Relaxed structures from a DFT study of the Au vacancy on Al/Au-terminated P21/m AuAl(10-1)

They can include metastable forms and reference structures, such as a clean host or a free molecule. Learned potentials proposed many of the starting structures, and made any amorphous part.

A slab (Al36Au39), relaxed in r2SCAN with the first 32 atoms held:
75
Lattice="6.8401 -8.79 0 6.8401 8.79 0 0 0 25" pbc="T T F"
Al 5.985 -4.92 6.5
Al 9.405 -4.92 6.5
Al 5.985 3.87 6.5
Al 9.405 3.87 6.5
Au 5.985 -7.494 6.945
Au 4.275 -3.016 6.887
Au 7.695 -3.016 6.887
Au 11.115 -3.016 6.887
Au 2.565 1.296 6.945
Au 5.985 1.296 6.945
Au 9.405 1.296 6.945
Au 7.695 5.774 6.887
Au 7.695 -5.652 8.509
Au 4.275 3.138 8.509
Au 7.695 3.138 8.509
Au 11.115 3.138 8.509
Au 2.565 -1.34 8.568
Au 5.985 -1.34 8.568
Au 9.405 -1.34 8.568
Au 5.985 7.45 8.568
Al 0.855 0.564 8.954
Al 4.275 0.564 8.954
Al 7.695 0.564 8.954
Al 11.115 0.564 8.954
Al 4.275 -3.246 9.551
Al 7.695 -3.246 9.551
Al 11.115 -3.246 9.551
Al 7.695 5.544 9.551
Al 5.985 -5.518 10.473
Al 2.565 3.272 10.473
Al 5.985 3.272 10.473
Al 9.405 3.272 10.473
Al 12.81 -0.5 11.011
Al 6.05 -0.594 11.086
Al 9.382 -0.635 11.119
Al 2.552 -0.512 11.055
Au 4.336 1.369 11.413
Au 11.063 1.395 11.359
Au 5.982 5.674 11.436
Au 7.68 -7.394 11.471
Au 2.543 -3.1 11.458
Au 6.063 -3.14 11.536
Au 7.729 1.233 11.549
Au 9.334 -3.153 11.596
Au 4.281 -1.278 12.946
Au 11.219 -1.27 13.012
Au 7.575 7.557 13.001
Au 5.95 -5.66 13.1
Au 2.611 3.108 13.085
Au 6.102 3.069 13.09
Au 9.407 3.051 13.111
Al 7.74 4.986 13.44
Al 4.242 -3.807 13.488
Au 7.609 -1.377 13.491
Al 4.352 4.937 13.466
Al 7.705 -3.876 13.837
Al 3.825 1.064 14.045
Al 11.222 1.133 13.95
Al 1.01 1.21 14.213
Al 7.651 1.131 14.35
Al 2.451 -0.966 15.048
Al 9.635 -1.128 15.12
Al 5.632 -0.981 15.204
Al 6.066 7.725 15.23
Al 9.316 3.831 15.721
Al 6.275 3.932 15.701
Au 11.265 -2.974 15.84
Au 5.542 1.53 15.769
Au 7.822 5.903 15.846
Au 5.936 -7.435 15.909
Au 7.927 -5.407 15.887
Al 5.394 -4.94 15.919
Au 4.036 -2.842 15.869
Au 9.658 1.331 15.88
Al 3.589 3.355 15.86

A slab (Al36Au39), relaxed in r2SCAN with the first 32 atoms held:
75
Lattice="6.8401 -8.79 0 6.8401 8.79 0 0 0 25" pbc="T T F"
Al 5.985 -4.92 6.5
Al 9.405 -4.92 6.5
Al 5.985 3.87 6.5
Al 9.405 3.87 6.5
Au 5.985 -7.494 6.945
Au 4.275 -3.016 6.887
Au 7.695 -3.016 6.887
Au 11.115 -3.016 6.887
Au 2.565 1.296 6.945
Au 5.985 1.296 6.945
Au 9.405 1.296 6.945
Au 7.695 5.774 6.887
Au 7.695 -5.652 8.509
Au 4.275 3.138 8.509
Au 7.695 3.138 8.509
Au 11.115 3.138 8.509
Au 2.565 -1.34 8.568
Au 5.985 -1.34 8.568
Au 9.405 -1.34 8.568
Au 5.985 7.45 8.568
Al 0.855 0.564 8.954
Al 4.275 0.564 8.954
Al 7.695 0.564 8.954
Al 11.115 0.564 8.954
Al 4.275 -3.246 9.551
Al 7.695 -3.246 9.551
Al 11.115 -3.246 9.551
Al 7.695 5.544 9.551
Al 5.985 -5.518 10.473
Al 2.565 3.272 10.473
Al 5.985 3.272 10.473
Al 9.405 3.272 10.473
Al 6.021 -0.532 11.034
Al 2.556 -0.587 11.105
Al 9.362 -0.552 11.071
Al 12.835 -0.509 11.055
Au 7.716 -7.434 11.432
Au 4.275 1.351 11.404
Au 2.56 -3.142 11.529
Au 5.979 -3.13 11.467
Au 9.409 -3.122 11.499
Au 7.693 1.383 11.474
Au 11.074 1.375 11.45
Au 5.993 5.695 11.46
Au 4.392 -1.243 13.039
Au 11.139 -1.204 13.004
Au 5.934 -5.751 13.135
Au 7.616 -1.302 13.094
Au 2.638 3.041 13.115
Au 5.913 3.06 13.114
Au 9.394 3.097 13.18
Au 7.592 7.48 13.214
Al 7.703 -3.924 13.437
Al 4.29 -3.811 13.512
Al 4.29 4.998 13.493
Al 7.619 4.956 13.509
Al 7.701 -7.63 14.045
Al 4.223 1.109 14.12
Al 8.008 1.094 14.179
Al 10.911 1.182 14.308
Al 2.613 -1.249 15.038
Al 9.475 -1.115 15.072
Al 12.653 -1.169 15.183
Al 5.991 -1.217 15.266
Al 6.163 -4.918 15.713
Al 6.107 3.952 15.713
Al 9.468 -5.111 15.752
Au 7.912 -3.049 15.813
Au 6.087 1.339 15.767
Al 8.796 4.321 15.82
Au 4.182 -3.055 15.932
Au 11.091 -3.083 15.92
Au 6.12 -7.553 15.955
Au 2.479 1.16 15.956
Au 10.73 2.846 16.34

A slab (Al36Au39), relaxed in r2SCAN with the first 32 atoms held:
75
Lattice="6.8401 -8.79 0 6.8401 8.79 0 0 0 25" pbc="T T F"
Al 5.985 -4.92 6.5
Al 9.405 -4.92 6.5
Al 5.985 3.87 6.5
Al 9.405 3.87 6.5
Au 5.985 -7.494 6.945
Au 4.275 -3.016 6.887
Au 7.695 -3.016 6.887
Au 11.115 -3.016 6.887
Au 2.565 1.296 6.945
Au 5.985 1.296 6.945
Au 9.405 1.296 6.945
Au 7.695 5.774 6.887
Au 7.695 -5.652 8.509
Au 4.275 3.138 8.509
Au 7.695 3.138 8.509
Au 11.115 3.138 8.509
Au 2.565 -1.34 8.568
Au 5.985 -1.34 8.568
Au 9.405 -1.34 8.568
Au 5.985 7.45 8.568
Al 0.855 0.564 8.954
Al 4.275 0.564 8.954
Al 7.695 0.564 8.954
Al 11.115 0.564 8.954
Al 4.275 -3.246 9.551
Al 7.695 -3.246 9.551
Al 11.115 -3.246 9.551
Al 7.695 5.544 9.551
Al 5.985 -5.518 10.473
Al 2.565 3.272 10.473
Al 5.985 3.272 10.473
Al 9.405 3.272 10.473
Al 2.593 -0.557 11.058
Al 5.957 -0.556 11.058
Al 9.414 -0.578 11.095
Al 12.818 -0.578 11.095
Au 7.702 -7.431 11.405
Au 4.275 1.383 11.403
Au 7.69 1.359 11.404
Au 2.572 -3.13 11.493
Au 5.979 -3.129 11.492
Au 9.421 -3.125 11.529
Au 11.116 1.304 11.474
Au 5.97 5.665 11.529
Au 6.019 -5.765 13.118
Au 4.276 -1.287 13.131
Au 7.62 -1.256 13.061
Au 9.373 3.024 13.118
Au 2.574 3.071 13.107
Au 5.977 3.07 13.107
Au 7.771 7.533 13.061
Au 11.118 -1.317 13.296
Al 4.276 -3.919 13.461
Al 7.696 -3.85 13.512
Al 7.695 4.939 13.513
Al 4.276 4.965 13.647
Al 4.277 1.128 14.042
Al 0.891 1.147 14.09
Al 7.661 1.147 14.089
Al 11.115 1.155 14.158
Al 9.264 -1.187 15.15
Al 6.13 7.604 15.152
Al 2.523 -1.159 15.252
Al 6.028 -1.161 15.252
Al 5.984 -4.994 15.738
Al 9.405 3.794 15.738
Al 9.662 -4.859 15.768
Au 4.273 -3.062 15.834
Al 5.731 3.929 15.767
Au 7.777 -3.122 15.926
Au 2.618 1.36 15.906
Au 5.938 1.358 15.907
Au 7.616 5.668 15.926
Au 6.028 -7.526 15.956
Au 9.362 1.262 15.957

A slab (Al36Au39), relaxed in r2SCAN with the first 32 atoms held:
75
Lattice="6.8401 -8.79 0 6.8401 8.79 0 0 0 25" pbc="T T F"
Al 5.985 -4.92 6.5
Al 9.405 -4.92 6.5
Al 5.985 3.87 6.5
Al 9.405 3.87 6.5
Au 5.985 -7.494 6.945
Au 4.275 -3.016 6.887
Au 7.695 -3.016 6.887
Au 11.115 -3.016 6.887
Au 2.565 1.296 6.945
Au 5.985 1.296 6.945
Au 9.405 1.296 6.945
Au 7.695 5.774 6.887
Au 7.695 -5.652 8.509
Au 4.275 3.138 8.509
Au 7.695 3.138 8.509
Au 11.115 3.138 8.509
Au 2.565 -1.34 8.568
Au 5.985 -1.34 8.568
Au 9.405 -1.34 8.568
Au 5.985 7.45 8.568
Al 0.855 0.564 8.954
Al 4.275 0.564 8.954
Al 7.695 0.564 8.954
Al 11.115 0.564 8.954
Al 4.275 -3.246 9.551
Al 7.695 -3.246 9.551
Al 11.115 -3.246 9.551
Al 7.695 5.544 9.551
Al 5.985 -5.518 10.473
Al 2.565 3.272 10.473
Al 5.985 3.272 10.473
Al 9.405 3.272 10.473
Al 5.961 -0.507 11.029
Al 2.575 -0.601 11.132
Al 9.402 -0.543 11.052
Al 12.837 -0.542 11.062
Au 5.971 -3.103 11.438
Au 4.262 1.4 11.399
Au 7.704 1.379 11.441
Au 11.134 1.383 11.448
Au 7.729 -7.503 11.486
Au 9.396 -3.126 11.479
Au 6.01 5.668 11.487
Au 2.539 -3.147 11.566
Au 7.572 -1.251 13.003
Au 11.108 -1.307 12.977
Au 6.156 -5.697 13.082
Au 4.359 -1.261 13.104
Au 2.568 3.036 13.134
Au 6.069 3.085 13.138
Au 9.413 3.078 13.159
Au 7.549 7.551 13.263
Al 4.377 -3.875 13.423
Al 7.778 -3.786 13.487
Al 4.302 4.899 13.501
Al 7.706 5.012 13.587
Al 4.275 1.153 14.021
Al 10.618 1.018 14.1
Al 7.819 1.122 14.171
Al 7.617 -7.639 14.318
Al 2.571 -1.232 15.124
Al 9.327 -1.074 15.067
Al 12.517 -0.96 15.19
Al 6.16 -1.106 15.291
Al 6.259 -4.817 15.699
Al 10.384 3.346 15.704
Al 9.545 -5.059 15.765
Au 4.399 -2.955 15.81
Au 5.967 1.44 15.841
Au 12.381 1.563 15.76
Al 6.104 4.023 15.818
Au 7.972 -3.016 15.924
Au 11.087 -2.975 15.864
Au 2.693 1.203 15.956
Au 8.447 5.079 15.972

A slab (Al36Au39), relaxed in r2SCAN with the first 32 atoms held:
75
Lattice="6.8401 -8.79 0 6.8401 8.79 0 0 0 25" pbc="T T F"
Al 5.985 -4.92 6.5
Al 9.405 -4.92 6.5
Al 5.985 3.87 6.5
Al 9.405 3.87 6.5
Au 5.985 -7.494 6.945
Au 4.275 -3.016 6.887
Au 7.695 -3.016 6.887
Au 11.115 -3.016 6.887
Au 2.565 1.296 6.945
Au 5.985 1.296 6.945
Au 9.405 1.296 6.945
Au 7.695 5.774 6.887
Au 7.695 -5.652 8.509
Au 4.275 3.138 8.509
Au 7.695 3.138 8.509
Au 11.115 3.138 8.509
Au 2.565 -1.34 8.568
Au 5.985 -1.34 8.568
Au 9.405 -1.34 8.568
Au 5.985 7.45 8.568
Al 0.855 0.564 8.954
Al 4.275 0.564 8.954
Al 7.695 0.564 8.954
Al 11.115 0.564 8.954
Al 4.275 -3.246 9.551
Al 7.695 -3.246 9.551
Al 11.115 -3.246 9.551
Al 7.695 5.544 9.551
Al 5.985 -5.518 10.473
Al 2.565 3.272 10.473
Al 5.985 3.272 10.473
Al 9.405 3.272 10.473
Al 2.529 -0.532 11.034
Al 5.995 -0.588 11.105
Al 12.868 -0.553 11.071
Al 9.395 -0.509 11.056
Au 4.275 1.35 11.404
Au 7.674 1.357 11.431
Au 11.156 1.374 11.45
Au 7.697 -7.407 11.474
Au 2.571 -3.13 11.468
Au 5.989 -3.142 11.529
Au 9.397 -3.095 11.46
Au 5.982 5.668 11.499
Au 4.158 -1.243 13.039
Au 11.091 -1.203 13.004
Au 5.91 3.04 13.115
Au 9.459 3.038 13.136
Au 2.639 3.059 13.113
Au 7.773 7.487 13.094
Au 5.993 -5.694 13.18
Au 7.796 -1.312 13.215
Al 7.687 4.863 13.436
Al 4.26 -3.81 13.513
Al 7.771 -3.837 13.509
Al 4.26 4.999 13.493
Al 7.689 1.159 14.042
Al 4.326 1.108 14.121
Al 7.38 -7.698 14.178
Al 11.317 1.182 14.31
Al 5.936 -1.249 15.038
Al 12.753 -1.116 15.072
Al 9.577 -1.17 15.183
Al 2.561 -1.219 15.266
Al 9.283 -4.84 15.712
Al 9.227 3.872 15.713
Al 6.592 -4.479 15.818
Au 2.46 1.338 15.767
Al 5.923 3.68 15.752
Au 7.479 5.741 15.811
Au 4.371 -3.057 15.934
Au 11.137 -3.084 15.92
Au 6.073 1.161 15.954
Au 9.265 1.236 15.957
Au 4.655 -5.947 16.346

A slab (Al36Au39), relaxed in r2SCAN with the first 32 atoms held:
75
Lattice="6.8401 -8.79 0 6.8401 8.79 0 0 0 25" pbc="T T F"
Al 5.985 -4.92 6.5
Al 9.405 -4.92 6.5
Al 5.985 3.87 6.5
Al 9.405 3.87 6.5
Au 5.985 -7.494 6.945
Au 4.275 -3.016 6.887
Au 7.695 -3.016 6.887
Au 11.115 -3.016 6.887
Au 2.565 1.296 6.945
Au 5.985 1.296 6.945
Au 9.405 1.296 6.945
Au 7.695 5.774 6.887
Au 7.695 -5.652 8.509
Au 4.275 3.138 8.509
Au 7.695 3.138 8.509
Au 11.115 3.138 8.509
Au 2.565 -1.34 8.568
Au 5.985 -1.34 8.568
Au 9.405 -1.34 8.568
Au 5.985 7.45 8.568
Al 0.855 0.564 8.954
Al 4.275 0.564 8.954
Al 7.695 0.564 8.954
Al 11.115 0.564 8.954
Al 4.275 -3.246 9.551
Al 7.695 -3.246 9.551
Al 11.115 -3.246 9.551
Al 7.695 5.544 9.551
Al 5.985 -5.518 10.473
Al 2.565 3.272 10.473
Al 5.985 3.272 10.473
Al 9.405 3.272 10.473
Al 2.556 -0.578 11.095
Al 6.014 -0.556 11.058
Al 9.376 -0.557 11.058
Al 12.833 -0.577 11.094
Au 4.281 1.358 11.404
Au 7.695 1.383 11.404
Au 11.108 1.359 11.405
Au 7.695 -7.486 11.474
Au 2.55 -3.125 11.53
Au 5.992 -3.129 11.492
Au 9.399 -3.129 11.493
Au 6 5.665 11.529
Au 5.951 -5.765 13.118
Au 4.351 -1.257 13.06
Au 7.694 -1.288 13.134
Au 11.041 -1.255 13.06
Au 2.599 3.024 13.118
Au 5.992 3.07 13.107
Au 9.396 3.071 13.108
Au 7.69 7.473 13.295
Al 7.695 -3.921 13.461
Al 4.274 -3.85 13.513
Al 4.275 4.941 13.513
Al 7.693 4.965 13.646
Al 7.693 1.128 14.044
Al 4.307 1.145 14.088
Al 11.081 1.147 14.089
Al 7.697 -7.635 14.157
Al 2.704 -1.188 15.148
Al 12.679 -1.184 15.154
Al 5.942 -1.164 15.254
Al 9.452 -1.158 15.252
Al 5.988 -4.989 15.738
Al 9.407 -4.999 15.738
Au 7.704 -3.061 15.832
Al 6.236 3.927 15.765
Al 9.145 3.931 15.767
Au 4.19 -3.123 15.927
Au 11.193 -3.122 15.927
Au 6.029 1.356 15.906
Au 9.356 1.361 15.905
Au 5.944 -7.523 15.954
Au 2.609 1.26 15.957
